Relaxed structures from a DFT study of these cases:
- atomic O on the ferromagnetic Ni(111) surface; 2.1 O atoms/nm²
- subsurface interstitial O under the ferromagnetic Ni(111) surface; 2.1 O atoms/nm²
- inward diffusion of O at the ferromagnetic Ni(111) surface; 2.1 O atoms/nm²
- outward diffusion of O at the ferromagnetic Ni(111) surface; 2.1 O atoms/nm²
- the transition state for diffusion of O into the ferromagnetic Ni(111) surface; 2.1 O atoms/nm²

They can include metastable forms, forms that only their symmetry keeps from distorting, and reference structures, such as a clean host or a free molecule. Many lattices were held, and may come from another functional. Learned potentials proposed many of the starting structures, and made any amorphous part.

A slab (54 Ni and 1 O atoms, net moment 32.1 μB), relaxed in rev-vdW-DF2 with the first 18 atoms held:
55
Lattice="7.4071 0 0 -3.7035 6.4147 0 0 0 23.6" pbc="T T F"
Ni 0 1.425 5.5
Ni 2.469 1.425 5.5
Ni 4.938 1.425 5.5
Ni -1.234 3.564 5.5
Ni 1.234 3.564 5.5
Ni 3.703 3.564 5.5
Ni -2.469 5.702 5.5
Ni 0 5.702 5.5
Ni 2.469 5.702 5.5
Ni 1.234 0.713 7.516
Ni 3.704 0.713 7.516
Ni 6.172 0.713 7.516
Ni 0 2.851 7.516
Ni 2.469 2.851 7.516
Ni 4.938 2.851 7.516
Ni -1.234 4.989 7.516
Ni 1.234 4.989 7.516
Ni 3.704 4.989 7.516
Ni 0 0.001 9.532
Ni 2.468 0.001 9.531
Ni 4.939 0.001 9.531
Ni -1.234 2.138 9.531
Ni 1.234 2.138 9.531
Ni 3.704 2.137 9.533
Ni -2.468 4.277 9.533
Ni 0 4.275 9.531
Ni 2.468 4.277 9.533
Ni 3.703 3.564 11.543
Ni 0 5.702 11.543
Ni 0 1.426 11.55
Ni 2.468 1.428 11.551
Ni 4.939 1.428 11.551
Ni -1.236 3.562 11.551
Ni 1.236 3.562 11.551
Ni -2.471 5.702 11.551
Ni 2.471 5.702 11.551
Ni 1.23 0.716 13.567
Ni 3.703 0.718 13.553
Ni 6.177 0.716 13.567
Ni 0 2.846 13.567
Ni 2.462 2.847 13.574
Ni 4.945 2.847 13.574
Ni -1.239 4.987 13.553
Ni 1.238 4.987 13.553
Ni 3.703 4.997 13.574
Ni 3.704 2.142 15.542
Ni 0 4.313 15.537
Ni 2.471 4.276 15.542
Ni 4.936 4.276 15.542
Ni -1.204 6.399 15.537
Ni 1.204 6.399 15.537
Ni 1.268 2.159 15.644
Ni 6.14 2.159 15.644
Ni 3.703 6.377 15.644
O 0 1.426 16.739

A slab (54 Ni and 1 O atoms, net moment 32.5 μB), relaxed in rev-vdW-DF2 with the first 18 atoms held:
55
Lattice="7.4071 0 0 -3.7035 6.4147 0 0 0 23.6" pbc="T T F"
Ni 0 1.425 5.5
Ni 2.469 1.425 5.5
Ni 4.938 1.425 5.5
Ni -1.234 3.564 5.5
Ni 1.234 3.564 5.5
Ni 3.703 3.564 5.5
Ni -2.469 5.702 5.5
Ni 0 5.702 5.5
Ni 2.469 5.702 5.5
Ni 1.234 0.713 7.516
Ni 3.704 0.713 7.516
Ni 6.172 0.713 7.516
Ni 0 2.851 7.516
Ni 2.469 2.851 7.516
Ni 4.938 2.851 7.516
Ni -1.234 4.989 7.516
Ni 1.234 4.989 7.516
Ni 3.704 4.989 7.516
Ni 0.001 -0.001 9.532
Ni 2.469 -0.001 9.533
Ni 4.937 -0.001 9.532
Ni -1.235 2.14 9.532
Ni 1.235 2.139 9.531
Ni 3.703 2.139 9.531
Ni -2.468 4.277 9.533
Ni 0 4.277 9.532
Ni 2.469 4.276 9.531
Ni 0.001 1.426 11.547
Ni 2.469 1.424 11.548
Ni 4.937 1.426 11.547
Ni 1.233 3.565 11.548
Ni 3.705 3.565 11.548
Ni 2.469 5.701 11.547
Ni -1.234 3.561 11.553
Ni -2.471 5.703 11.553
Ni 0.003 5.703 11.553
Ni 6.173 0.713 13.542
Ni 1.244 0.71 13.572
Ni 3.695 0.709 13.572
Ni 0.002 2.861 13.572
Ni 2.469 2.851 13.551
Ni 4.937 2.86 13.572
Ni -1.234 4.989 13.551
Ni 1.227 4.983 13.572
Ni 3.711 4.983 13.572
Ni 4.967 0.015 15.534
Ni 7.381 0.015 15.534
Ni 1.243 2.142 15.546
Ni 3.697 2.142 15.546
Ni 6.174 2.105 15.534
Ni 2.47 4.267 15.546
Ni 2.47 0.039 15.653
Ni 0.035 4.256 15.653
Ni 4.905 4.256 15.653
O -1.233 4.989 16.754

A slab (54 Ni and 1 O atoms, net moment 32.5 μB), relaxed in rev-vdW-DF2 with the first 18 atoms held:
55
Lattice="7.4071 0 0 -3.7035 6.4147 0 0 0 23.6" pbc="T T F"
Ni 0 1.425 5.5
Ni 2.469 1.425 5.5
Ni 4.938 1.425 5.5
Ni -1.234 3.564 5.5
Ni 1.234 3.564 5.5
Ni 3.703 3.564 5.5
Ni -2.469 5.702 5.5
Ni 0 5.702 5.5
Ni 2.469 5.702 5.5
Ni 1.234 0.713 7.516
Ni 3.704 0.713 7.516
Ni 6.172 0.713 7.516
Ni 0 2.851 7.516
Ni 2.469 2.851 7.516
Ni 4.938 2.851 7.516
Ni -1.234 4.989 7.516
Ni 1.234 4.989 7.516
Ni 3.704 4.989 7.516
Ni 2.47 0 9.533
Ni 4.94 0 9.533
Ni 7.405 0 9.533
Ni -1.234 2.138 9.513
Ni 1.234 2.14 9.533
Ni 3.705 2.14 9.533
Ni 0.002 4.274 9.533
Ni 2.469 4.276 9.541
Ni 4.937 4.274 9.533
Ni -0.009 1.431 11.536
Ni 2.47 1.431 11.541
Ni 4.948 1.43 11.537
Ni -1.234 3.553 11.537
Ni -2.474 5.698 11.541
Ni 0.006 5.698 11.541
Ni 1.235 3.564 11.568
Ni 3.704 3.563 11.568
Ni 2.469 5.701 11.568
Ni 1.144 0.765 13.537
Ni 3.794 0.764 13.54
Ni -1.234 4.885 13.539
Ni 6.173 0.715 13.577
Ni 4.941 2.849 13.578
Ni -0.001 2.85 13.577
Ni 2.47 2.869 13.607
Ni 1.251 4.98 13.607
Ni 3.689 4.98 13.606
O 2.467 0 14.549
Ni -1.232 2.138 15.565
Ni 1.226 2.165 15.64
Ni 3.719 2.165 15.641
Ni 0.021 4.252 15.64
Ni 2.472 4.275 15.623
Ni 4.923 4.252 15.64
Ni 1.268 6.411 15.64
Ni 3.677 6.411 15.64
Ni -1.229 6.413 16.343

A slab (54 Ni and 1 O atoms, net moment 33.1 μB), relaxed in rev-vdW-DF2 with the first 18 atoms held:
55
Lattice="7.4071 0 0 -3.7035 6.4147 0 0 0 23.6" pbc="T T F"
Ni 0 1.425 5.5
Ni 2.469 1.425 5.5
Ni 4.938 1.425 5.5
Ni -1.234 3.564 5.5
Ni 1.234 3.564 5.5
Ni 3.703 3.564 5.5
Ni -2.469 5.702 5.5
Ni 0 5.702 5.5
Ni 2.469 5.702 5.5
Ni 1.234 0.713 7.516
Ni 3.704 0.713 7.516
Ni 6.172 0.713 7.516
Ni 0 2.851 7.516
Ni 2.469 2.851 7.516
Ni 4.938 2.851 7.516
Ni -1.234 4.989 7.516
Ni 1.234 4.989 7.516
Ni 3.704 4.989 7.516
Ni 0.009 0.006 9.53
Ni 2.46 0.006 9.53
Ni 4.938 0 9.504
Ni -1.225 2.143 9.53
Ni 1.234 2.138 9.541
Ni 3.694 2.143 9.53
Ni 0 4.266 9.53
Ni 2.468 4.266 9.53
Ni -2.469 4.276 9.555
Ni 4.938 1.524 11.502
Ni -0.085 5.653 11.502
Ni 2.554 5.653 11.502
Ni 0.02 1.437 11.583
Ni 2.448 1.437 11.583
Ni 1.234 3.541 11.583
Ni -1.233 3.563 11.592
Ni 3.702 3.563 11.592
Ni -2.469 5.704 11.592
O 4.939 0.001 12.626
Ni 1.234 0.708 13.638
Ni -0.006 2.855 13.638
Ni 2.474 2.855 13.638
Ni 4.937 2.874 13.658
Ni -1.254 4.979 13.658
Ni 3.722 4.979 13.659
Ni 3.62 0.762 13.761
Ni 6.256 0.762 13.762
Ni 1.234 4.894 13.761
Ni 1.234 2.14 15.632
Ni 4.937 0.001 15.745
Ni -1.239 2.157 15.696
Ni 3.706 2.156 15.695
Ni -2.47 4.278 15.674
Ni -0.017 4.272 15.695
Ni 2.485 4.272 15.696
Ni -3.691 6.405 15.696
Ni -1.248 6.405 15.695

A slab (54 Ni and 1 O atoms, net moment 32.3 μB), relaxed in rev-vdW-DF2 with the first 18 atoms held:
55
Lattice="7.4071 0 0 -3.7035 6.4147 0 0 0 23.6" pbc="T T F"
Ni 0 1.425 5.5
Ni 2.469 1.425 5.5
Ni 4.938 1.425 5.5
Ni -1.234 3.564 5.5
Ni 1.234 3.564 5.5
Ni 3.703 3.564 5.5
Ni -2.469 5.702 5.5
Ni 0 5.702 5.5
Ni 2.469 5.702 5.5
Ni 1.234 0.713 7.516
Ni 3.704 0.713 7.516
Ni 6.172 0.713 7.516
Ni 0 2.851 7.516
Ni 2.469 2.851 7.516
Ni 4.938 2.851 7.516
Ni -1.234 4.989 7.516
Ni 1.234 4.989 7.516
Ni 3.704 4.989 7.516
Ni 2.436 0.018 9.484
Ni 4.971 0.018 9.484
Ni 0 4.239 9.484
Ni 0 0.001 9.555
Ni -1.233 2.137 9.555
Ni 1.233 2.137 9.555
Ni 3.703 2.139 9.564
Ni 2.47 4.275 9.564
Ni 4.937 4.275 9.564
Ni 0 5.701 11.275
Ni 0 1.425 11.603
Ni 2.461 1.439 11.596
Ni 4.946 1.439 11.597
Ni -1.243 3.55 11.596
Ni 1.242 3.549 11.596
Ni 3.703 3.563 11.625
Ni -2.485 5.701 11.596
Ni 2.485 5.701 11.596
O -0.001 5.703 13.032
Ni 1.217 0.723 13.657
Ni 6.189 0.723 13.657
Ni 0 2.831 13.656
Ni 2.476 2.855 13.68
Ni 4.93 2.855 13.68
Ni 3.703 4.98 13.68
Ni 3.703 0.887 13.814
Ni -1.386 4.902 13.813
Ni 1.385 4.902 13.812
Ni 1.239 2.141 15.663
Ni 6.167 2.141 15.663
Ni 3.703 6.409 15.663
Ni 2.456 0.007 15.751
Ni 4.95 0.007 15.751
Ni 3.703 2.166 15.774
Ni 0 4.262 15.751
Ni 2.492 4.263 15.773
Ni 4.914 4.263 15.774

A slab (54 Ni and 1 O atoms, net moment 32.2 μB), relaxed in rev-vdW-DF2 with the first 18 atoms held:
55
Lattice="7.4071 0 0 -3.7035 6.4147 0 0 0 23.6" pbc="T T F"
Ni 0 1.425 5.5
Ni 2.469 1.425 5.5
Ni 4.938 1.425 5.5
Ni -1.234 3.564 5.5
Ni 1.234 3.564 5.5
Ni 3.703 3.564 5.5
Ni -2.469 5.702 5.5
Ni 0 5.702 5.5
Ni 2.469 5.702 5.5
Ni 1.234 0.713 7.516
Ni 3.704 0.713 7.516
Ni 6.172 0.713 7.516
Ni 0 2.851 7.516
Ni 2.469 2.851 7.516
Ni 4.938 2.851 7.516
Ni -1.234 4.989 7.516
Ni 1.234 4.989 7.516
Ni 3.704 4.989 7.516
Ni -1.235 2.149 9.522
Ni 1.25 2.148 9.517
Ni 3.688 2.147 9.517
Ni 2.469 4.258 9.517
Ni -3.695 6.41 9.522
Ni 1.225 6.41 9.522
Ni 2.469 0.001 9.556
Ni 0.001 4.276 9.556
Ni 4.937 4.276 9.556
Ni 0.134 1.504 11.502
Ni 4.803 1.503 11.502
Ni 2.468 5.547 11.503
Ni 2.469 1.43 11.59
Ni -1.235 3.586 11.6
Ni 1.237 3.562 11.59
Ni 3.7 3.562 11.59
Ni -2.452 5.692 11.6
Ni -0.02 5.692 11.6
O 6.172 0.713 12.333
Ni 2.469 2.851 13.633
Ni -1.235 4.989 13.64
Ni 1.245 0.71 13.675
Ni 3.693 0.709 13.675
Ni 0.002 2.862 13.675
Ni 4.935 2.862 13.675
Ni 1.226 4.981 13.675
Ni 3.711 4.981 13.675
Ni 6.173 0.712 14.113
Ni 1.229 2.134 15.657
Ni 3.711 2.134 15.658
Ni -2.46 4.281 15.668
Ni -0.008 4.281 15.668
Ni 2.469 4.283 15.657
Ni -1.234 6.404 15.668
Ni -1.234 2.202 15.86
Ni -3.647 6.382 15.86
Ni 1.18 6.382 15.86

A slab (54 Ni and 1 O atoms, net moment 32 μB), relaxed in rev-vdW-DF2 with the first 18 atoms held:
55
Lattice="7.4071 0 0 -3.7035 6.4147 0 0 0 23.6" pbc="T T F"
Ni 0 1.425 5.5
Ni 2.469 1.425 5.5
Ni 4.938 1.425 5.5
Ni -1.234 3.564 5.5
Ni 1.234 3.564 5.5
Ni 3.703 3.564 5.5
Ni -2.469 5.702 5.5
Ni 0 5.702 5.5
Ni 2.469 5.702 5.5
Ni 1.234 0.713 7.516
Ni 3.704 0.713 7.516
Ni 6.172 0.713 7.516
Ni 0 2.851 7.516
Ni 2.469 2.851 7.516
Ni 4.938 2.851 7.516
Ni -1.234 4.989 7.516
Ni 1.234 4.989 7.516
Ni 3.704 4.989 7.516
Ni 2.502 0.018 9.484
Ni 7.375 0.019 9.484
Ni 4.939 4.238 9.484
Ni 4.938 0.001 9.556
Ni 1.235 2.139 9.564
Ni 3.705 2.137 9.556
Ni 6.172 2.137 9.556
Ni 0.001 4.276 9.564
Ni 2.469 4.275 9.564
Ni -2.467 5.701 11.274
Ni -0.006 1.438 11.598
Ni 2.479 1.438 11.598
Ni 4.94 1.425 11.605
Ni -1.225 3.549 11.598
Ni 3.697 3.549 11.598
Ni 1.236 3.563 11.627
Ni 0.018 5.701 11.598
Ni 2.455 5.701 11.598
O -2.468 5.701 13.031
Ni 3.724 0.721 13.658
Ni 6.158 0.721 13.659
Ni 4.941 2.829 13.659
Ni 0.01 2.854 13.682
Ni 2.464 2.854 13.682
Ni 1.237 4.979 13.682
Ni 1.237 0.884 13.817
Ni -1.083 4.902 13.815
Ni 3.557 4.901 13.816
Ni -1.227 2.14 15.666
Ni 3.701 2.139 15.666
Ni 1.237 6.407 15.666
Ni 2.485 0.005 15.753
Ni 7.398 0.005 15.753
Ni 1.238 2.164 15.776
Ni 0.027 4.261 15.775
Ni 2.448 4.261 15.776
Ni 4.942 4.26 15.753

A slab (54 Ni and 1 O atoms, net moment 32 μB), relaxed in rev-vdW-DF2 with the first 18 atoms held:
55
Lattice="7.4071 0 0 -3.7035 6.4147 0 0 0 23.6" pbc="T T F"
Ni 0 1.425 5.5
Ni 2.469 1.425 5.5
Ni 4.938 1.425 5.5
Ni -1.234 3.564 5.5
Ni 1.234 3.564 5.5
Ni 3.703 3.564 5.5
Ni -2.469 5.702 5.5
Ni 0 5.702 5.5
Ni 2.469 5.702 5.5
Ni 1.234 0.713 7.516
Ni 3.704 0.713 7.516
Ni 6.172 0.713 7.516
Ni 0 2.851 7.516
Ni 2.469 2.851 7.516
Ni 4.938 2.851 7.516
Ni -1.234 4.989 7.516
Ni 1.234 4.989 7.516
Ni 3.704 4.989 7.516
Ni -0.001 0 9.531
Ni 2.47 0 9.531
Ni -1.234 2.139 9.533
Ni 1.235 2.139 9.533
Ni 3.703 2.138 9.532
Ni -2.469 4.275 9.531
Ni 0.001 4.276 9.533
Ni 2.468 4.276 9.533
Ni 1.235 6.414 9.533
Ni -0.002 1.427 11.549
Ni 2.472 1.427 11.549
Ni 4.938 1.425 11.548
Ni -1.234 3.56 11.55
Ni 3.704 3.56 11.549
Ni -2.468 5.701 11.536
Ni 0.003 5.703 11.55
Ni 2.467 5.703 11.55
Ni 1.235 3.563 11.56
Ni 1.236 0.758 13.546
Ni -1.193 4.965 13.546
Ni 3.664 4.965 13.546
Ni 3.716 0.719 13.568
Ni 6.162 0.719 13.568
Ni -0.002 2.849 13.583
Ni 2.474 2.848 13.583
Ni 4.939 2.837 13.568
Ni 1.235 4.992 13.583
O -2.468 5.701 14.943
Ni -1.229 2.14 15.581
Ni 3.701 2.14 15.581
Ni 1.236 2.174 15.6
Ni 0.034 4.257 15.601
Ni 2.438 4.257 15.6
Ni 1.235 6.409 15.581
Ni 2.641 0.098 15.78
Ni 7.237 0.098 15.779
Ni 4.94 4.078 15.781
